Relaxed structures from a DFT study of an O vacancy near the interface of amorphous Al2O3 on amorphous In3GaZn2O8

They can include metastable forms and reference structures, such as a clean host or a free molecule. Learned potentials proposed many of the starting structures, and made any amorphous part.

A reaction's end (Al52Ga10H2In30O157Zn20), relaxed in r2SCAN:
271
Lattice="11 0 0 0 11 0 0 0 26.1985" pbc="T T T"
O 7.414 9.664 0.048
O 0.753 10.199 0.029
In 8.325 3.618 0.332
O 5.424 7.085 0.548
In 2.598 3.565 0.567
Zn 3.527 0.318 0.721
Zn 6.893 0.311 0.851
Ga 5.672 5.222 1.042
O 5.929 3.158 1.13
In 3.397 7.401 1.066
O 1.258 7.688 1.139
O 9.28 5.289 1.253
In 8.865 8.742 1.298
O 3.788 5.13 1.429
Zn 10.993 2.388 1.55
In 0.273 5.849 1.452
H 7.588 7.51 1.454
O 9.104 2.272 1.681
O 3.244 9.662 1.693
Zn 1.272 9.714 1.871
O 3.29 1.973 1.962
O 1.042 3.891 2.278
O 5.807 0.089 2.473
O 0.793 0.791 2.526
H 9.916 7.812 2.487
O 8.77 10.411 2.641
In 5.319 2.118 2.792
O 6.432 5.516 2.782
Zn 8.411 5.543 2.954
O 3.898 7.241 3.135
Zn 4.092 5.112 3.389
Ga 10.308 0.006 3.453
Ga 2.283 1.478 3.47
Zn 8.852 2.579 3.533
In 4.24 9.429 3.527
O 0.548 6.436 3.606
O 0.318 9.431 3.658
O 7.12 1.922 3.969
O 9.481 4.288 4.118
Ga 10.245 7.72 4.117
O 6.098 8.884 4.221
In 7.213 10.658 4.197
O 3.412 0.264 4.325
O 4.678 3.474 4.253
In 0.643 4.347 4.341
Zn 2.314 7.07 4.292
In 6.354 6.843 4.525
O 8.566 6.912 4.525
O 9.995 1.351 4.617
O 2.637 5.238 4.814
O 1.745 2.521 4.897
O 2.937 8.639 5.255
Zn 1.213 9.483 5.393
In 6.289 2.84 5.651
O 6.874 4.967 5.685
O 8.753 10.067 5.67
O 10.786 8.068 5.897
O 6.292 0.446 6.005
Zn 4.264 0.456 6.047
In 8.972 4.859 6.099
In 3.151 3.845 6.183
O 5.174 6.9 6.278
O 0.128 4.819 6.35
In 9.164 0.97 6.506
Zn 1.167 1.557 6.538
O 4.494 2.32 6.637
O 8.104 2.88 6.768
O 1.116 10.631 6.888
Zn 0.393 6.552 7.042
In 8.912 8.45 7.01
In 3.901 8.221 7.14
Zn 5.879 5.45 7.317
O 10.591 2.009 7.494
O 9.272 6.41 7.577
O 4.262 10.271 7.633
O 2.113 2.816 7.736
O 1.772 7.733 7.878
In 6.403 10.738 8.018
O 4.177 4.695 8.072
O 7.132 8.713 8.06
Ga 0.943 9.44 8.242
O 8.355 0.493 8.413
In 3.982 2.533 8.714
O 10.181 9.091 8.794
O 5.942 1.696 8.918
In 7.774 2.749 8.87
O 6.825 4.794 8.925
In 0.378 3.023 9.089
Zn 8.617 5.597 9.239
O 4.347 8.018 9.269
O 9.443 3.855 9.689
Zn 2.297 7.468 9.821
O 1.787 9.64 9.87
In 3.924 10.1 9.88
O 3.236 1.072 10.017
In 6.551 8.183 10.003
In 4.837 5.184 10.053
In 9.245 0.073 10.221
O 6.043 10.231 10.217
O 10.835 1.346 10.373
O 1.839 3.718 10.39
O 8.515 7.182 10.412
Ga 10.172 8.027 10.375
O 0.545 6.881 10.626
Zn 1.469 0.436 10.676
O 4.63 3.233 10.723
Zn 5.943 1.606 10.922
O 7.945 1.67 10.886
O 3.216 6.279 11.069
O 6.018 6.474 11.175
O 9.855 9.507 11.521
Ga 3.001 2.724 11.571
In 9.241 2.948 11.853
In 1.445 5.285 11.851
O 3.722 9.527 12.011
Zn 7.888 6.361 12.145
O 2.084 1.276 12.333
In 4.481 7.466 12.308
O 10.851 4.001 12.424
O 7.938 4.507 12.569
O 6.249 8.585 12.636
O 5.282 1.238 12.689
Zn 5.499 10.353 12.786
O 2.893 4.046 12.86
O 10.002 1.393 13.292
Ga 9.917 8.968 13.309
O 8.694 7.569 13.482
Ga 0.82 1.441 13.616
In 2.444 9.484 13.644
O 0.62 8.376 13.712
O 0.924 5.657 14.027
O 3.389 7.541 14.006
Ga 5.877 2.067 14.194
O 5.674 3.911 14.228
Al 10.954 4.226 14.152
Al 7.527 4.22 14.266
Zn 3.836 4.484 14.374
O 7.689 2.417 14.461
In 7.122 8.512 14.562
O 1.284 10.947 14.586
O 6.341 10.46 14.658
O 0.902 2.877 14.756
O 9.4 9.931 14.817
Al 0.747 7.095 14.939
O 9.417 4.522 14.965
In 9.134 1.091 15.218
O 7.262 5.721 15.324
O 3.052 9.405 15.712
O 10.197 7.263 15.84
O 5.232 1.587 15.919
O 4.036 5.781 15.893
Al 8.958 5.975 15.921
Al 3.631 7.656 15.85
O 5.609 7.698 15.92
O 1.91 6.909 16.219
Al 6.136 0.079 16.275
O 2.989 3.54 16.285
Al 9.755 8.967 16.306
Al 1.804 10.535 16.279
Al 5.76 5.867 16.375
Al 1.202 2.656 16.525
O 8.067 8.478 16.607
O 10.36 2.082 16.713
Al 2.357 5.21 16.68
O 7.816 0.413 16.792
O 2.037 1.155 16.884
O 0.262 9.741 16.95
Al 4.524 2.882 16.953
O 0.616 4.339 17.045
O 5.726 4.196 17.214
Al 9.757 3.593 17.446
O 5.481 9.87 17.376
O 8.865 5.167 17.492
Al 6.521 8.301 17.471
O 3.848 7.787 17.839
O 8.021 2.898 17.86
O 6.606 6.435 17.95
Al 7.254 4.48 18.112
O 2.572 10.277 18.218
Al 4.077 9.439 18.341
Al 7.904 1.237 18.356
O 2.527 5.338 18.43
O 4.185 2.048 18.45
Al 2.514 1.152 18.726
Al 0.813 9.66 18.692
O 1.401 2.607 18.79
Al 2.686 7.004 18.908
Al 1.09 4.412 19.081
O 1.296 8.024 19.128
O 6.451 0.624 19.172
O 10.168 3.529 19.241
O 6.815 8.595 19.223
O 10.141 9.143 19.312
O 9.314 0.919 19.392
O 0.008 5.779 19.476
O 0.787 0.251 19.581
Al 10.877 1.884 19.565
Al 7.202 6.869 19.67
O 7.492 4.79 19.868
Al 10.652 7.478 19.916
Al 5.053 1.58 19.959
Al 9.412 5.088 20.034
O 8.906 6.862 20.041
O 4.513 9.419 20.128
Al 6.363 10.035 20.284
Al 9.476 10.402 20.308
O 3.337 0.925 20.417
O 3.417 6.847 20.498
O 1.839 4.35 20.849
O 5.922 6.458 20.841
O 5.925 2.878 20.928
O 7.953 10.248 21.087
O 0.441 1.958 21.292
Al 6.11 4.705 21.282
Al 4.793 7.814 21.268
O 5.549 0.411 21.402
Al 0.964 0.247 21.532
Al 3.777 10.521 21.511
Al 2.936 5.546 21.57
O 0.159 7.472 21.614
O 2.068 9.859 21.551
O 9.734 4.747 21.755
O 10.412 10.471 21.783
O 6.126 8.825 21.934
Al 1.403 3.156 22.067
O 4.375 4.638 22.091
Al 6.444 1.743 22.269
Al 1.699 8.193 22.39
Al 0.129 5.839 22.592
O 3.623 8.297 22.583
Al 7.518 9.535 22.639
O 8.145 2.183 22.747
O 7.135 4.83 22.819
O 1.927 6.34 22.767
O 2.844 2.552 22.941
Al 8.694 3.932 22.937
O 0.653 4.096 23.292
O 3.972 10.958 23.338
O 1.131 0.536 23.449
O 8.933 8.86 23.413
Al 10.382 9.926 23.439
Al 4.197 3.557 23.487
O 6.997 0.003 23.62
O 5.592 2.455 23.659
O 0.717 8.822 23.835
Al 2.744 1.063 23.89
O 10.173 6.135 24.019
O 4.959 6.33 24.034
Al 6.548 5.76 24.248
Al 4.079 7.797 24.209
Al 8.336 1.162 24.251
Al 5.372 10.695 24.411
O 9.832 0.274 24.515
Al 9.238 7.465 24.519
O 9.265 3.72 24.604
O 7.52 7.131 24.844
O 5.293 8.996 24.824
Al 0.013 3.994 24.9
Al 0.564 0.716 25.261
O 4.085 3.503 25.26
O 2.732 7.968 25.315
O 2.402 1.179 25.583
O 7.455 1.817 25.633
Al 5.688 2.582 25.568
O 6.626 4.637 25.622
Al 0.955 8.489 25.622
O 5.151 0.762 25.816
O 0.192 2.39 25.784
O 10.116 8.108 25.893
Al 6.497 8.194 25.904
O 1.107 4.886 25.967

A reaction's end (Al52Ga10In30O157Zn20), relaxed in r2SCAN:
269
Lattice="11 0 0 0 11 0 0 0 26.1985" pbc="T T T"
O 0.752 10.193 0.032
In 8.338 3.627 0.33
O 7.526 9.354 0.402
In 2.607 3.604 0.548
O 5.541 7.087 0.619
Zn 3.586 0.331 0.732
Zn 7.239 0.197 1.058
O 5.958 3.169 1.147
Ga 5.706 5.196 1.056
In 3.476 7.424 1.077
O 9.235 5.367 1.21
O 1.34 7.708 1.159
O 3.815 5.159 1.401
In 0.251 5.915 1.391
Zn 0.03 2.453 1.541
In 9.083 8.569 1.568
O 9.147 2.333 1.697
O 3.264 9.681 1.704
O 3.289 2.014 1.941
Zn 1.294 9.753 1.869
O 1.046 3.973 2.261
O 5.827 0.097 2.471
O 0.805 0.847 2.509
O 8.707 10.608 2.564
In 5.312 2.114 2.788
O 6.484 5.557 2.767
Zn 8.428 5.565 2.962
O 3.908 7.237 3.157
Ga 10.279 0.109 3.393
Zn 4.02 5.126 3.375
Ga 2.29 1.535 3.461
Zn 8.829 2.607 3.547
O 0.443 6.517 3.54
In 4.237 9.464 3.543
O 0.223 9.484 3.581
O 7.102 1.959 3.978
Ga 10.106 7.779 4.026
O 9.454 4.321 4.109
O 4.646 3.508 4.222
Zn 2.239 7.121 4.223
O 6.087 8.895 4.233
In 7.185 10.686 4.214
O 3.447 0.337 4.295
In 0.602 4.403 4.315
In 6.286 6.84 4.521
O 10.009 1.405 4.625
O 8.504 6.905 4.625
O 2.57 5.293 4.796
O 1.723 2.572 4.879
O 2.867 8.692 5.197
Zn 1.113 9.497 5.343
In 6.255 2.877 5.649
O 8.73 10.106 5.64
O 6.815 4.984 5.697
O 10.727 8.09 5.823
Zn 4.232 0.501 6.048
O 6.262 0.485 6.007
In 8.926 4.922 6.084
In 3.102 3.895 6.173
O 0.089 4.849 6.327
O 5.086 6.904 6.26
In 9.133 1.004 6.493
Zn 1.126 1.589 6.505
O 4.456 2.371 6.622
O 8.086 2.915 6.758
O 1.094 10.652 6.841
Zn 0.351 6.594 6.996
In 8.874 8.459 6.955
In 3.833 8.258 7.096
Zn 5.823 5.482 7.321
O 10.57 1.99 7.517
O 9.261 6.442 7.585
O 4.226 10.296 7.611
O 2.076 2.842 7.717
O 1.727 7.771 7.84
O 7.094 8.723 8.005
In 6.371 10.755 8.007
O 4.131 4.718 8.078
Ga 0.909 9.482 8.213
O 8.32 0.512 8.396
In 3.947 2.557 8.701
O 10.148 9.129 8.77
O 5.91 1.715 8.91
In 7.747 2.769 8.857
O 6.795 4.82 8.915
In 0.356 3.044 9.081
Zn 8.596 5.613 9.23
O 4.302 8.037 9.231
O 9.418 3.872 9.68
Zn 2.271 7.489 9.787
O 1.756 9.668 9.843
In 6.519 8.176 9.939
In 3.897 10.113 9.865
O 3.212 1.087 9.999
In 4.805 5.197 10.051
In 9.232 0.086 10.192
O 6.02 10.219 10.194
Ga 10.149 8.049 10.344
O 10.807 1.376 10.386
O 1.827 3.737 10.377
O 8.489 7.207 10.394
O 0.522 6.902 10.599
Zn 1.446 0.459 10.663
O 4.61 3.246 10.72
Zn 5.923 1.634 10.915
O 7.926 1.682 10.873
O 3.192 6.307 11.055
O 5.996 6.497 11.152
O 9.848 9.522 11.507
Ga 2.979 2.745 11.565
In 9.235 2.952 11.835
In 1.428 5.31 11.833
O 3.71 9.538 12
Zn 7.871 6.383 12.129
O 2.077 1.29 12.322
In 4.466 7.482 12.297
O 10.85 4.001 12.405
O 7.937 4.525 12.561
O 5.288 1.237 12.687
O 6.232 8.581 12.659
O 2.887 4.075 12.849
Zn 5.507 10.355 12.778
O 10.002 1.404 13.294
Ga 9.918 8.976 13.293
O 8.694 7.579 13.471
Ga 0.819 1.445 13.611
In 2.449 9.491 13.645
O 0.622 8.389 13.712
O 0.911 5.67 14.003
O 3.389 7.545 14.006
Al 10.956 4.229 14.131
Ga 5.883 2.065 14.193
O 5.678 3.911 14.224
Al 7.532 4.225 14.257
Zn 3.844 4.495 14.358
O 7.694 2.423 14.459
In 7.127 8.515 14.565
O 1.3 10.962 14.59
O 0.915 2.89 14.743
O 6.356 10.469 14.659
O 9.414 9.935 14.813
Al 0.755 7.099 14.93
O 9.426 4.521 14.955
In 9.136 1.092 15.214
O 7.273 5.72 15.327
O 3.058 9.404 15.716
O 10.206 7.261 15.836
Al 3.639 7.654 15.85
O 5.243 1.586 15.921
O 4.05 5.779 15.893
Al 8.973 5.966 15.918
O 5.62 7.698 15.929
O 1.918 6.898 16.212
Al 6.149 0.079 16.278
O 3.003 3.535 16.284
Al 9.768 8.967 16.298
Al 1.813 10.537 16.281
Al 5.773 5.866 16.379
Al 1.217 2.654 16.505
O 8.08 8.485 16.608
O 10.377 2.079 16.703
Al 2.375 5.206 16.683
O 7.828 0.412 16.797
O 2.046 1.155 16.895
Al 4.538 2.881 16.955
O 0.276 9.735 16.955
O 0.638 4.325 17.06
O 5.742 4.193 17.217
O 5.498 9.87 17.385
Al 9.778 3.582 17.452
O 8.885 5.156 17.49
Al 6.539 8.3 17.476
O 3.861 7.783 17.847
O 8.04 2.889 17.867
O 6.628 6.43 17.953
Al 7.273 4.471 18.111
O 2.591 10.275 18.228
Al 4.096 9.434 18.35
Al 7.926 1.227 18.363
O 2.553 5.331 18.433
O 4.208 2.041 18.454
Al 2.537 1.147 18.731
Al 0.833 9.648 18.697
O 1.427 2.595 18.823
Al 2.713 6.992 18.924
Al 1.123 4.399 19.087
O 1.322 8.013 19.142
O 6.478 0.613 19.189
O 10.185 3.514 19.245
O 6.84 8.587 19.23
O 10.165 9.128 19.324
O 9.335 0.908 19.401
O 0.039 5.763 19.49
O 0.8 0.235 19.596
Al 10.898 1.874 19.579
Al 7.228 6.859 19.67
O 7.512 4.777 19.869
Al 10.677 7.464 19.924
Al 5.076 1.564 19.963
Al 9.437 5.072 20.034
O 8.931 6.846 20.041
O 4.543 9.405 20.139
Al 6.396 10.022 20.302
Al 9.505 10.39 20.319
O 3.37 0.904 20.419
O 3.45 6.83 20.513
O 5.949 6.445 20.845
O 5.935 2.871 20.936
O 1.887 4.339 20.86
O 7.985 10.232 21.106
O 0.462 1.944 21.307
Al 6.136 4.696 21.287
Al 4.83 7.805 21.272
O 5.584 0.397 21.42
Al 0.979 0.23 21.538
Al 3.799 10.498 21.519
Al 2.972 5.535 21.597
O 0.178 7.457 21.626
O 2.087 9.845 21.558
O 9.761 4.729 21.753
O 10.432 10.451 21.801
O 6.169 8.806 21.948
Al 1.442 3.138 22.067
O 4.411 4.634 22.145
Al 6.475 1.738 22.263
Al 1.719 8.182 22.399
Al 0.158 5.823 22.589
O 3.656 8.304 22.58
O 8.169 2.166 22.744
Al 7.564 9.516 22.663
O 7.164 4.812 22.817
O 1.956 6.339 22.778
O 2.873 2.513 22.943
Al 8.722 3.914 22.93
O 0.691 4.088 23.283
O 3.995 10.934 23.342
O 1.141 0.505 23.457
Al 4.233 3.5 23.501
O 8.976 8.854 23.471
Al 10.428 9.935 23.47
O 5.632 2.405 23.678
O 7.056 10.97 23.668
Al 2.757 1.024 23.897
O 0.749 8.801 23.854
O 10.194 6.082 24.024
O 5.034 6.394 24.068
Al 6.593 5.74 24.249
Al 4.132 7.844 24.204
Al 8.371 1.175 24.27
Al 5.404 10.735 24.415
O 9.861 0.283 24.541
O 9.284 3.671 24.595
Al 9.305 7.441 24.561
O 5.375 9.03 24.828
Al 0.027 4.022 24.883
O 7.586 7.088 24.87
Al 0.591 0.724 25.285
O 4.115 3.471 25.268
O 2.807 8.007 25.33
O 2.422 1.139 25.585
Al 5.719 2.523 25.612
O 6.646 4.612 25.611
Al 1.011 8.487 25.644
O 7.505 1.76 25.694
O 5.176 0.751 25.829
O 0.251 2.42 25.782
O 1.119 4.923 25.944
Al 6.523 8.154 25.858
O 10.206 8.005 25.95

A reaction's end (Al52Ga10H2In30O157Zn20), relaxed in HSE06:
271
Lattice="11 0 0 0 11 0 0 0 26.1985" pbc="T T T"
O 0.548 10.054 0.073
O 7.624 9.386 0.291
In 8.309 3.629 0.361
In 2.626 3.687 0.636
O 5.544 7.145 0.588
Zn 3.623 0.294 0.75
Ga 5.716 5.244 1.049
Zn 7.271 0.154 1.091
O 5.954 3.187 1.14
In 3.478 7.458 1.089
O 1.341 7.649 1.136
O 9.162 5.351 1.281
In 0.17 5.915 1.341
O 3.838 5.214 1.412
In 9.22 8.578 1.405
Zn 0.052 2.402 1.565
O 9.169 2.344 1.705
O 3.232 9.668 1.756
O 3.274 2.007 1.934
Zn 1.263 9.692 1.873
O 1.031 3.976 2.243
H 6.625 7.864 2.178
O 5.824 0.079 2.485
O 0.799 0.81 2.548
H 6.919 8.406 2.601
O 8.662 10.594 2.631
In 5.33 2.101 2.762
O 6.393 5.582 2.817
Zn 8.368 5.556 3.034
O 3.921 7.278 3.162
Ga 10.253 0.084 3.42
Zn 4.141 5.148 3.409
Ga 2.294 1.523 3.473
O 0.441 6.507 3.518
Zn 8.848 2.587 3.562
O 0.207 9.471 3.615
In 4.184 9.463 3.604
O 7.101 1.958 3.976
Ga 10.131 7.794 3.983
O 4.679 3.466 4.193
O 9.447 4.314 4.16
Zn 2.252 7.086 4.213
O 3.436 0.338 4.333
In 0.613 4.425 4.287
In 7.163 10.704 4.273
O 8.468 7.028 4.472
O 5.952 9 4.533
In 6.308 6.919 4.597
O 9.99 1.371 4.66
O 2.609 5.261 4.779
O 1.708 2.579 4.871
O 2.815 8.666 5.218
Zn 1.079 9.486 5.392
In 6.249 2.906 5.623
O 6.882 5.012 5.711
O 8.702 10.115 5.706
O 10.691 8.065 5.814
Zn 4.281 0.529 6.063
O 6.308 0.564 6.068
In 3.039 3.894 6.214
In 8.982 4.785 6.163
O 0.146 4.855 6.305
O 5.037 6.839 6.259
In 9.12 0.995 6.541
Zn 1.075 1.607 6.501
O 4.453 2.416 6.621
O 8.038 2.898 6.795
O 0.998 10.666 6.876
Zn 0.344 6.599 6.989
In 8.891 8.44 6.964
In 3.841 8.251 7.073
Zn 5.819 5.436 7.319
O 10.515 2.146 7.446
O 9.244 6.389 7.562
O 4.266 10.27 7.589
O 2.068 2.802 7.749
O 1.722 7.774 7.834
O 7.099 8.702 7.965
In 6.4 10.743 8.023
O 4.111 4.695 8.093
Ga 0.893 9.472 8.234
O 8.337 0.516 8.464
In 3.953 2.526 8.698
O 10.145 9.065 8.762
In 7.723 2.761 8.89
O 6.771 4.803 8.934
O 5.91 1.697 8.955
In 0.328 3.011 9.105
Zn 8.576 5.595 9.236
O 4.308 8.008 9.19
O 9.388 3.847 9.716
Zn 2.226 7.494 9.785
O 1.778 9.631 9.842
In 3.921 10.068 9.843
In 6.49 8.118 9.858
O 3.258 1.023 9.953
In 4.744 5.207 10.043
O 6.034 10.142 10.177
In 9.201 0.123 10.289
O 10.856 1.288 10.291
O 1.752 3.78 10.394
O 8.453 7.192 10.393
Ga 10.102 8.049 10.354
Zn 1.512 0.447 10.649
O 0.477 6.912 10.63
O 4.544 3.258 10.717
Zn 5.875 1.659 10.944
O 7.913 1.711 10.931
O 3.152 6.326 11.047
O 5.945 6.504 11.125
O 9.803 9.516 11.523
Ga 2.916 2.844 11.581
In 9.165 3.014 11.904
In 1.365 5.352 11.855
O 3.701 9.525 12.008
Zn 7.804 6.442 12.157
O 2.071 1.358 12.29
In 4.437 7.472 12.295
O 10.817 3.999 12.444
O 7.913 4.582 12.625
O 5.322 1.206 12.71
O 6.191 8.523 12.737
Zn 5.5 10.318 12.8
O 2.869 4.165 12.853
O 10.01 1.407 13.289
Ga 9.905 8.977 13.317
O 8.672 7.604 13.503
Ga 0.828 1.454 13.601
O 0.608 8.396 13.737
In 2.45 9.451 13.658
O 0.851 5.693 14
O 3.381 7.524 14.013
Ga 5.902 2.033 14.216
Al 10.948 4.228 14.169
O 5.668 3.876 14.257
Al 7.502 4.224 14.302
O 7.71 2.423 14.443
Zn 3.838 4.465 14.391
In 7.108 8.514 14.606
O 1.353 10.972 14.56
O 0.939 2.892 14.737
O 6.364 10.469 14.682
O 9.428 9.951 14.832
O 9.433 4.497 15.037
Al 0.738 7.104 14.953
In 9.145 1.094 15.21
O 7.272 5.704 15.37
O 3.061 9.386 15.716
O 5.265 1.577 15.942
O 4.05 5.777 15.914
O 10.194 7.267 15.86
Al 3.632 7.637 15.859
Al 8.968 5.971 15.957
O 5.617 7.687 15.953
O 1.915 6.881 16.213
Al 6.165 0.07 16.304
O 3.024 3.533 16.277
Al 9.766 8.977 16.312
Al 1.831 10.538 16.265
Al 5.764 5.866 16.411
Al 1.232 2.649 16.502
O 8.075 8.491 16.619
O 10.39 2.077 16.674
Al 2.38 5.198 16.698
O 7.845 0.419 16.792
O 2.067 1.153 16.879
O 0.296 9.734 16.93
Al 4.553 2.878 16.963
O 0.659 4.323 17.028
O 5.744 4.194 17.232
Al 9.787 3.589 17.398
O 5.506 9.856 17.398
O 8.898 5.171 17.534
Al 6.54 8.287 17.497
O 8.051 2.901 17.836
O 3.855 7.769 17.86
O 6.627 6.427 17.967
Al 7.275 4.473 18.117
O 2.605 10.276 18.212
Al 7.935 1.244 18.35
Al 4.096 9.42 18.349
O 2.553 5.318 18.445
O 4.22 2.049 18.46
Al 2.557 1.147 18.716
Al 0.846 9.641 18.669
O 1.442 2.59 18.798
Al 2.711 6.978 18.943
Al 1.114 4.387 19.081
O 1.331 8.016 19.134
O 6.485 0.631 19.165
O 10.216 3.507 19.181
O 6.828 8.57 19.247
O 10.164 9.12 19.267
O 9.348 0.906 19.367
O 0.044 5.769 19.436
Al 10.908 1.869 19.546
O 0.807 0.226 19.559
Al 7.223 6.839 19.69
O 7.503 4.784 19.866
Al 10.673 7.459 19.887
Al 5.095 1.579 19.971
Al 9.439 5.062 19.953
O 8.935 6.836 20.018
O 4.544 9.405 20.136
Al 6.392 10.032 20.292
Al 9.504 10.379 20.268
O 3.377 0.911 20.404
O 3.442 6.811 20.534
O 1.859 4.337 20.88
O 5.946 6.44 20.876
O 5.936 2.888 20.957
O 7.989 10.237 21.067
O 0.477 1.917 21.272
Al 6.148 4.691 21.329
Al 4.829 7.806 21.288
O 5.606 0.426 21.397
Al 0.981 0.203 21.48
O 2.105 9.835 21.532
Al 3.811 10.514 21.484
O 9.83 4.637 21.62
Al 2.957 5.523 21.63
O 0.177 7.446 21.584
O 10.436 10.422 21.739
O 6.16 8.841 21.952
Al 1.403 3.121 22.07
O 4.381 4.609 22.198
Al 6.52 1.766 22.29
Al 1.708 8.163 22.374
Al 0.106 5.782 22.489
O 3.631 8.267 22.582
Al 7.562 9.58 22.643
O 8.179 2.297 22.778
O 7.179 4.866 22.843
O 1.887 6.308 22.785
O 2.803 2.472 22.991
Al 8.841 4.149 23.021
O 0.629 4.052 23.298
O 4.01 10.929 23.286
O 1.086 0.432 23.418
O 8.973 8.901 23.443
Al 10.445 9.972 23.426
Al 4.184 3.446 23.527
O 7.066 0.058 23.616
O 5.604 2.393 23.696
O 9.79 5.951 23.68
O 0.733 8.781 23.823
Al 2.709 0.921 23.864
O 4.998 6.417 24.09
Al 4.131 7.884 24.212
Al 8.419 1.306 24.266
Al 6.555 5.772 24.253
Al 9.246 7.406 24.41
Al 5.418 10.791 24.372
O 9.854 0.304 24.519
O 9.351 3.561 24.677
O 7.546 7.135 24.824
O 5.375 9.084 24.805
Al 0.105 3.782 24.924
Al 0.589 0.578 25.304
O 4.06 3.409 25.302
O 2.806 8.027 25.338
O 2.411 0.786 25.54
Al 5.704 2.497 25.624
O 6.649 4.672 25.634
Al 0.996 8.401 25.605
O 7.495 1.785 25.703
O 5.182 0.741 25.829
O 0.394 2.276 25.827
O 10.273 7.71 25.793
Al 6.535 8.212 25.813
O 1.055 4.856 25.938
